Relaxed surfaces of BaAg3Cd2 (Cmmm)

Miller indices refer to the conventional cell with roughly a = 6.1 Å, b = 10.2 Å, c = 4.7 Å. A slab's termination, or an adsorbate's site, needn't be the most stable one. Unless it was free, the lattice is the bulk crystal's, which may come from another functional.

A (001) slab (6 Ag, 2 Ba and 4 Cd atoms), relaxed in RPBE with the first 6 atoms held:
12
Lattice="6.1301 0 0 -2.972 5.3614 0 0 0 23.0109" pbc="T T F"
Ba 0 0 6.538
Ag 3.043 1.818 6.672
Ag 0.115 3.543 6.672
Cd 3.065 0 9.054
Cd -1.486 2.681 9.054
Ag 1.579 2.681 9.054
Ba 0 0 11.477
Ag 3.051 1.813 11.451
Ag 0.107 3.548 11.451
Ag 1.579 2.681 13.762
Cd 3.065 0 13.885
Cd -1.486 2.681 13.885

A (001) slab with CO added as an adsorbate (6 Ag, 2 Ba, 1 C, 4 Cd and 1 O atoms), relaxed in RPBE with the first 6 atoms held:
14
Lattice="6.1301 0 0 -2.972 5.3614 0 0 0 23.0109" pbc="T T F"
Cd 3.065 0 6.627
Cd -1.486 2.681 6.627
Ag 1.579 2.681 6.743
Ba 0 0 9.054
Ag 3.045 1.817 9.054
Ag 0.113 3.544 9.054
Cd -1.474 2.674 11.434
Ag 1.571 2.703 11.399
Cd 3.068 0.026 11.466
Ag 0.159 3.575 13.75
Ag 2.947 1.91 13.753
Ba -2.909 5.287 14.264
C 4.52 2.858 15.416
O 4.962 2.043 16.172

A (001) slab with CO added as an adsorbate (6 Ag, 2 Ba, 1 C, 4 Cd and 1 O atoms), relaxed in RPBE with the first 6 atoms held:
14
Lattice="6.1301 0 0 -2.972 5.3614 0 0 0 23.0109" pbc="T T F"
Cd 3.065 0 6.627
Cd -1.486 2.681 6.627
Ag 1.579 2.681 6.743
Ba 0 0 9.054
Ag 3.045 1.817 9.054
Ag 0.113 3.544 9.054
Cd 4.615 2.643 11.422
Ag 1.584 2.678 11.437
Cd 0.081 5.309 11.439
Ag 3.106 1.683 13.748
Ag -0.032 3.487 13.749
Ba 0.053 0.057 14.299
C 1.479 2.465 15.394
O 1.942 3.266 16.158

A (001) slab with CO added as an adsorbate (6 Ag, 2 Ba, 1 C, 4 Cd and 1 O atoms), relaxed in RPBE with the first 6 atoms held:
14
Lattice="6.1301 0 0 -2.972 5.3614 0 0 0 23.0109" pbc="T T F"
Ba 0 0 6.538
Ag 3.043 1.818 6.672
Ag 0.115 3.543 6.672
Cd 3.065 0 9.054
Cd -1.486 2.681 9.054
Ag 1.579 2.681 9.054
Ba 0 0.002 11.398
Ag 2.937 1.884 11.462
Ag 0.222 3.483 11.461
Cd 3.054 0.002 13.762
Cd -1.482 2.675 13.762
Ag 1.578 2.679 13.91
C 1.584 2.73 16.12
O 1.57 2.769 17.267
